Relaxed structures from a DFT study of these cases:
- H in place of one Al atom in the top plane of the Al-terminated θ-CuAl2(001) surface; H sits at the side of the vacancy
- H in place of one Al atom 2.3 Å below the Al-terminated θ-CuAl2(001) surface; H sits at the side of the vacancy
- H in place of one Al atom 4.7 Å below the Al-terminated θ-CuAl2(001) surface; H sits at the side of the vacancy

They can include metastable forms, forms that only their symmetry keeps from distorting, and reference structures, such as a clean host or a free molecule. Many lattices were held, and may come from another functional. Learned potentials proposed many of the starting structures, and made any amorphous part.

A slab (47 Al, 20 Cu and 1 H atoms), relaxed in rev-vdW-DF2 with the first 24 atoms held:
68
Lattice="8.5418 0 0 0 8.5418 0 0 0 25.7" pbc="T T F"
Al 2.135 0.783 5.5
Al 5.054 2.135 5.5
Al 7.758 2.135 5.5
Al 2.135 3.488 5.5
Al 6.406 5.054 5.5
Al 0.783 6.406 5.5
Al 3.488 6.406 5.5
Al 6.406 7.758 5.5
Cu 0 0 6.717
Cu 4.271 0 6.717
Cu 0 4.271 6.717
Cu 4.271 4.271 6.717
Al 6.406 0.783 7.934
Al 0.783 2.135 7.934
Al 3.488 2.135 7.934
Al 6.406 3.488 7.934
Al 2.135 5.054 7.934
Al 5.054 6.406 7.934
Al 7.758 6.406 7.934
Al 2.135 7.758 7.934
Cu 0 0 9.15
Cu 4.271 0 9.15
Cu 0 4.271 9.15
Cu 4.271 4.271 9.15
Al 2.143 3.486 10.346
Al 6.404 5.059 10.337
Al 2.135 0.774 10.369
Al 5.042 2.132 10.364
Al 7.76 2.127 10.355
Al 0.773 6.413 10.355
Al 3.495 6.41 10.354
Al 6.406 7.763 10.351
Cu 0.006 4.27 11.537
Cu 4.28 4.276 11.563
Cu 0.001 8.534 11.572
Cu 4.277 8.535 11.576
Al 0.803 2.116 12.739
Al 6.408 3.492 12.745
Al 2.154 5.072 12.722
Al 6.411 0.764 12.784
Al 3.517 2.134 12.764
Al 5.042 6.417 12.796
Al 7.738 6.411 12.779
Al 2.149 7.773 12.787
Cu 0.012 4.275 13.914
Cu 4.278 0.009 14.028
Cu 4.275 4.291 13.991
Cu 8.533 8.523 14.014
Al 7.8 2.146 15.11
Al 5.092 2.162 15.124
Al 2.158 3.468 15.101
Al 6.422 5.041 15.147
Al 0.945 6.405 15.065
Al 2.122 0.772 15.174
Al 6.392 7.756 15.231
Al 3.705 6.429 15.355
Cu 0.094 4.293 16.328
Cu 4.307 0.12 16.523
Cu 4.33 4.211 16.462
Cu 8.516 8.519 16.531
Al 7.716 6.343 17.331
Al 6.431 1.133 17.403
Al 2.195 5.065 17.427
Al 0.656 2.19 17.524
Al 3.315 2.177 17.462
Al 2.167 7.701 17.457
Al 6.524 3.824 17.614
H 6.75 5.52 18.525

A slab (47 Al, 20 Cu and 1 H atoms), relaxed in rev-vdW-DF2 with the first 24 atoms held:
68
Lattice="8.5418 0 0 0 8.5418 0 0 0 25.7" pbc="T T F"
Al 2.135 0.783 5.5
Al 5.054 2.135 5.5
Al 7.758 2.135 5.5
Al 2.135 3.488 5.5
Al 6.406 5.054 5.5
Al 0.783 6.406 5.5
Al 3.488 6.406 5.5
Al 6.406 7.758 5.5
Cu 0 0 6.717
Cu 4.271 0 6.717
Cu 0 4.271 6.717
Cu 4.271 4.271 6.717
Al 6.406 0.783 7.934
Al 0.783 2.135 7.934
Al 3.488 2.135 7.934
Al 6.406 3.488 7.934
Al 2.135 5.054 7.934
Al 5.054 6.406 7.934
Al 7.758 6.406 7.934
Al 2.135 7.758 7.934
Cu 0 0 9.15
Cu 4.271 0 9.15
Cu 0 4.271 9.15
Cu 4.271 4.271 9.15
Al 6.4 5.048 10.34
Al 6.394 7.767 10.348
Al 2.136 0.778 10.37
Al 5.037 2.128 10.38
Al 7.756 2.136 10.356
Al 2.133 3.497 10.357
Al 0.776 6.405 10.358
Al 3.491 6.408 10.352
Cu 8.533 4.274 11.544
Cu 4.266 4.27 11.567
Cu 4.258 8.538 11.584
Cu 8.538 8.537 11.557
Al 0.776 2.135 12.737
Al 2.125 5.062 12.749
Al 6.385 0.774 12.775
Al 3.495 2.119 12.789
Al 6.39 3.49 12.757
Al 5.002 6.408 12.794
Al 7.726 6.408 12.753
Al 2.136 7.751 12.802
Cu 8.51 4.278 13.948
Cu 4.241 4.254 14
Cu 8.523 8.532 13.967
Cu 4.253 8.531 14.059
Al 7.727 2.13 15.099
Al 2.084 3.459 15.086
Al 6.36 5.049 15.144
Al 0.794 6.385 15.116
Al 6.385 7.733 15.127
Al 2.091 0.763 15.2
Al 5.03 2.116 15.216
Al 3.561 6.406 15.287
Cu 8.505 4.267 16.412
Cu 4.267 4.248 16.464
Cu 8.477 8.487 16.454
Cu 4.188 0.068 16.59
Al 3.173 2.251 17.414
Al 2.101 5.014 17.435
Al 7.553 6.361 17.433
Al 2.037 7.613 17.435
Al 6.447 0.819 17.477
Al 0.549 2.131 17.529
Al 6.407 3.455 17.471
H 5.064 8.386 17.987

A slab (47 Al, 20 Cu and 1 H atoms), relaxed in rev-vdW-DF2 with the first 24 atoms held:
68
Lattice="8.5418 0 0 0 8.5418 0 0 0 25.7" pbc="T T F"
Al 2.135 0.783 5.5
Al 5.054 2.135 5.5
Al 7.758 2.135 5.5
Al 2.135 3.488 5.5
Al 6.406 5.054 5.5
Al 0.783 6.406 5.5
Al 3.488 6.406 5.5
Al 6.406 7.758 5.5
Cu 0 0 6.717
Cu 4.271 0 6.717
Cu 0 4.271 6.717
Cu 4.271 4.271 6.717
Al 6.406 0.783 7.934
Al 0.783 2.135 7.934
Al 3.488 2.135 7.934
Al 6.406 3.488 7.934
Al 2.135 5.054 7.934
Al 5.054 6.406 7.934
Al 7.758 6.406 7.934
Al 2.135 7.758 7.934
Cu 0 0 9.15
Cu 4.271 0 9.15
Cu 0 4.271 9.15
Cu 4.271 4.271 9.15
Al 6.407 5.052 10.346
Al 6.407 7.761 10.347
Al 2.143 0.776 10.355
Al 5.045 2.136 10.367
Al 7.768 2.136 10.365
Al 2.143 3.494 10.356
Al 0.779 6.407 10.357
Al 3.5 6.406 10.359
Cu 0.007 -0.001 11.559
Cu 4.282 0.002 11.567
Cu 0.007 4.273 11.559
Cu 4.282 4.27 11.566
Al 0.807 2.135 12.74
Al 6.413 0.768 12.779
Al 3.524 2.136 12.767
Al 6.413 3.507 12.777
Al 2.158 5.063 12.752
Al 5.05 6.407 12.781
Al 7.737 6.407 12.773
Al 2.158 7.754 12.751
Cu 0.008 4.279 13.967
Cu 4.287 4.279 14.004
Cu 0.008 8.534 13.968
Cu 4.287 8.534 14.004
Al 2.156 0.788 15.127
Al 5.091 2.135 15.148
Al 7.804 2.135 15.124
Al 2.157 3.481 15.125
Al 0.865 6.406 15.094
Al 6.43 5.091 15.219
Al 6.429 7.721 15.218
Al 3.662 6.406 15.314
Cu 0.056 4.303 16.426
Cu 0.055 8.506 16.427
Cu 4.326 0.058 16.481
Cu 4.329 4.213 16.48
Al 6.492 0.846 17.415
Al 6.494 3.424 17.416
Al 2.221 5.062 17.434
Al 2.219 7.742 17.433
Al 0.749 2.134 17.477
Al 3.398 2.137 17.467
Al 8.239 6.403 17.672
H 7.46 6.403 19.077

A slab (47 Al, 20 Cu and 1 H atoms), relaxed in rev-vdW-DF2 with the first 24 atoms held:
68
Lattice="8.5418 0 0 0 8.5418 0 0 0 25.7" pbc="T T F"
Al 2.135 0.783 5.5
Al 5.054 2.135 5.5
Al 7.758 2.135 5.5
Al 2.135 3.488 5.5
Al 6.406 5.054 5.5
Al 0.783 6.406 5.5
Al 3.488 6.406 5.5
Al 6.406 7.758 5.5
Cu 0 0 6.717
Cu 4.271 0 6.717
Cu 0 4.271 6.717
Cu 4.271 4.271 6.717
Al 6.406 0.783 7.934
Al 0.783 2.135 7.934
Al 3.488 2.135 7.934
Al 6.406 3.488 7.934
Al 2.135 5.054 7.934
Al 5.054 6.406 7.934
Al 7.758 6.406 7.934
Al 2.135 7.758 7.934
Cu 0 0 9.15
Cu 4.271 0 9.15
Cu 0 4.271 9.15
Cu 4.271 4.271 9.15
Al 2.139 0.777 10.368
Al 5.058 2.136 10.362
Al 7.765 2.135 10.362
Al 2.139 3.495 10.367
Al 6.417 5.056 10.365
Al 0.765 6.406 10.358
Al 3.471 6.407 10.369
Al 6.417 7.759 10.365
Cu 0.008 0 11.563
Cu 0.009 4.27 11.563
Cu 4.273 4.281 11.552
Cu 4.273 8.533 11.552
Al 6.419 0.783 12.733
Al 0.793 2.135 12.738
Al 3.518 2.136 12.743
Al 6.419 3.488 12.731
Al 5.121 6.407 12.71
Al 2.138 5.068 12.766
Al 2.138 7.746 12.765
Al 7.888 6.406 12.863
Cu 0.032 0.034 13.988
Cu 0.032 4.236 13.986
Cu 4.294 4.287 13.965
Cu 4.294 8.526 13.965
Al 2.155 0.792 15.135
Al 5.027 2.136 15.134
Al 2.155 3.478 15.134
Al 6.46 5.044 15.108
Al 3.507 6.407 15.102
Al 6.46 7.77 15.111
Al 7.724 2.136 15.156
H 1.962 6.408 15.94
Cu 8.523 0.108 16.446
Cu 8.524 4.163 16.444
Cu 4.259 4.312 16.439
Cu 4.261 8.5 16.44
Al 7.904 6.405 17.16
Al 6.357 0.814 17.445
Al 0.94 2.136 17.436
Al 6.357 3.463 17.443
Al 2.062 5.105 17.373
Al 5.243 6.405 17.372
Al 2.063 7.711 17.38
Al 3.578 2.134 17.483

A slab (47 Al, 20 Cu and 1 H atoms), relaxed in rev-vdW-DF2 with the first 24 atoms held:
68
Lattice="8.5418 0 0 0 8.5418 0 0 0 25.7" pbc="T T F"
Al 2.135 0.783 5.5
Al 5.054 2.135 5.5
Al 7.758 2.135 5.5
Al 2.135 3.488 5.5
Al 6.406 5.054 5.5
Al 0.783 6.406 5.5
Al 3.488 6.406 5.5
Al 6.406 7.758 5.5
Cu 0 0 6.717
Cu 4.271 0 6.717
Cu 0 4.271 6.717
Cu 4.271 4.271 6.717
Al 6.406 0.783 7.934
Al 0.783 2.135 7.934
Al 3.488 2.135 7.934
Al 6.406 3.488 7.934
Al 2.135 5.054 7.934
Al 5.054 6.406 7.934
Al 7.758 6.406 7.934
Al 2.135 7.758 7.934
Cu 0 0 9.15
Cu 4.271 0 9.15
Cu 0 4.271 9.15
Cu 4.271 4.271 9.15
Al 2.136 0.788 10.322
Al 2.136 3.482 10.322
Al 0.783 6.406 10.342
Al 5.054 2.135 10.368
Al 7.765 2.135 10.362
Al 6.407 5.052 10.374
Al 3.476 6.406 10.362
Al 6.407 7.761 10.375
Cu 0.003 4.286 11.564
Cu 4.264 4.283 11.564
Cu 0.003 8.527 11.564
Cu 4.264 8.529 11.564
Al 6.412 0.778 12.747
Al 0.791 2.136 12.732
Al 6.412 3.491 12.747
Al 2.14 4.917 12.742
Al 2.141 7.896 12.742
Al 3.526 2.135 12.767
Al 5.071 6.406 12.779
Al 7.784 6.407 12.838
H 2.058 6.406 13.698
Cu 0.019 0.038 13.979
Cu 0.018 4.234 13.979
Cu 4.304 4.283 13.998
Cu 4.305 8.53 13.998
Al 7.729 2.135 15.14
Al 6.463 5.042 15.128
Al 6.463 7.772 15.129
Al 2.161 0.77 15.156
Al 5.026 2.136 15.164
Al 2.16 3.5 15.156
Al 3.519 6.407 15.215
Cu 0.011 0.11 16.429
Cu 0.011 4.162 16.429
Cu 4.278 4.325 16.505
Cu 4.279 8.488 16.506
Al 8.056 6.407 17.125
Al 6.396 0.823 17.466
Al 0.895 2.136 17.466
Al 3.522 2.136 17.49
Al 6.396 3.455 17.468
Al 2.077 5.086 17.453
Al 5.397 6.406 17.458
Al 2.076 7.728 17.453

A slab (47 Al, 20 Cu and 1 H atoms), relaxed in rev-vdW-DF2 with the first 24 atoms held:
68
Lattice="8.5418 0 0 0 8.5418 0 0 0 25.7" pbc="T T F"
Al 2.135 0.783 5.5
Al 5.054 2.135 5.5
Al 7.758 2.135 5.5
Al 2.135 3.488 5.5
Al 6.406 5.054 5.5
Al 0.783 6.406 5.5
Al 3.488 6.406 5.5
Al 6.406 7.758 5.5
Cu 0 0 6.717
Cu 4.271 0 6.717
Cu 0 4.271 6.717
Cu 4.271 4.271 6.717
Al 6.406 0.783 7.934
Al 0.783 2.135 7.934
Al 3.488 2.135 7.934
Al 6.406 3.488 7.934
Al 2.135 5.054 7.934
Al 5.054 6.406 7.934
Al 7.758 6.406 7.934
Al 2.135 7.758 7.934
Cu 0 0 9.15
Cu 4.271 0 9.15
Cu 0 4.271 9.15
Cu 4.271 4.271 9.15
Al 7.74 2.135 10.325
Al 6.402 4.927 10.334
Al 6.401 7.89 10.337
Al 2.124 0.783 10.359
Al 5.018 2.136 10.383
Al 2.125 3.492 10.36
Al 0.753 6.406 10.418
Al 3.453 6.406 10.363
H 6.505 6.407 11.24
Cu 8.523 0.05 11.553
Cu 8.521 4.221 11.552
Cu 4.23 4.294 11.574
Cu 4.227 8.52 11.574
Al 3.473 2.137 12.749
Al 6.373 0.755 12.759
Al 0.745 2.136 12.764
Al 6.371 3.513 12.757
Al 2.049 5.037 12.763
Al 4.958 6.408 12.835
Al 2.048 7.77 12.765
Cu 4.198 0.004 14.007
Cu 8.481 0.024 13.966
Cu 8.479 4.249 13.965
Cu 4.199 4.269 14.005
Al 0.653 6.408 15.034
Al 7.684 2.138 15.143
Al 6.361 5.081 15.131
Al 6.362 7.741 15.134
Al 2.066 0.796 15.172
Al 4.991 2.138 15.169
Al 2.065 3.491 15.172
Al 3.376 6.41 15.2
Cu 8.466 0.013 16.44
Cu 8.465 4.272 16.44
Cu 4.206 4.297 16.485
Cu 4.204 8.53 16.487
Al 6.336 0.815 17.444
Al 0.735 2.144 17.431
Al 3.357 2.145 17.442
Al 6.337 3.46 17.437
Al 2.036 5.111 17.431
Al 5.101 6.413 17.45
Al 2.034 7.718 17.434
Al 7.733 6.414 17.453

A slab (47 Al, 20 Cu and 1 H atoms), relaxed in rev-vdW-DF2 with the first 24 atoms held:
68
Lattice="8.5418 0 0 0 8.5418 0 0 0 25.7" pbc="T T F"
Al 2.135 0.783 5.5
Al 5.054 2.135 5.5
Al 7.758 2.135 5.5
Al 2.135 3.488 5.5
Al 6.406 5.054 5.5
Al 0.783 6.406 5.5
Al 3.488 6.406 5.5
Al 6.406 7.758 5.5
Cu 0 0 6.717
Cu 4.271 0 6.717
Cu 0 4.271 6.717
Cu 4.271 4.271 6.717
Al 6.406 0.783 7.934
Al 0.783 2.135 7.934
Al 3.488 2.135 7.934
Al 6.406 3.488 7.934
Al 2.135 5.054 7.934
Al 5.054 6.406 7.934
Al 7.758 6.406 7.934
Al 2.135 7.758 7.934
Cu 0 0 9.15
Cu 4.271 0 9.15
Cu 0 4.271 9.15
Cu 4.271 4.271 9.15
Al 7.748 2.135 10.329
Al 3.416 6.406 10.323
Al 2.121 0.785 10.353
Al 5.031 2.136 10.374
Al 2.12 3.488 10.353
Al 6.408 5.063 10.366
Al 0.661 6.407 10.447
Al 6.408 7.75 10.366
Cu 8.512 0.04 11.553
Cu 8.513 4.231 11.552
Cu 4.245 4.293 11.558
Cu 4.245 8.519 11.558
Al 6.396 0.773 12.744
Al 0.78 2.135 12.736
Al 3.502 2.135 12.749
Al 6.397 3.496 12.742
Al 2.07 5.038 12.737
Al 5.024 6.406 12.729
Al 2.069 7.775 12.737
H 6.495 6.406 13.858
Cu 8.531 0.042 13.961
Cu 8.532 4.229 13.96
Cu 4.244 4.277 13.974
Cu 4.243 8.535 13.974
Al 0.76 6.406 15.01
Al 2.129 0.792 15.148
Al 5.048 2.135 15.147
Al 7.749 2.135 15.146
Al 2.13 3.476 15.146
Al 6.415 5.016 15.137
Al 3.457 6.406 15.137
Al 6.415 7.794 15.137
Cu 0 0.001 16.422
Cu 0 4.268 16.42
Cu 4.278 4.273 16.45
Cu 4.277 8.538 16.451
Al 6.41 0.828 17.445
Al 0.813 2.135 17.427
Al 3.434 2.134 17.442
Al 6.412 3.445 17.447
Al 2.129 5.101 17.41
Al 5.147 6.406 17.396
Al 7.748 6.405 17.379
Al 2.128 7.702 17.409
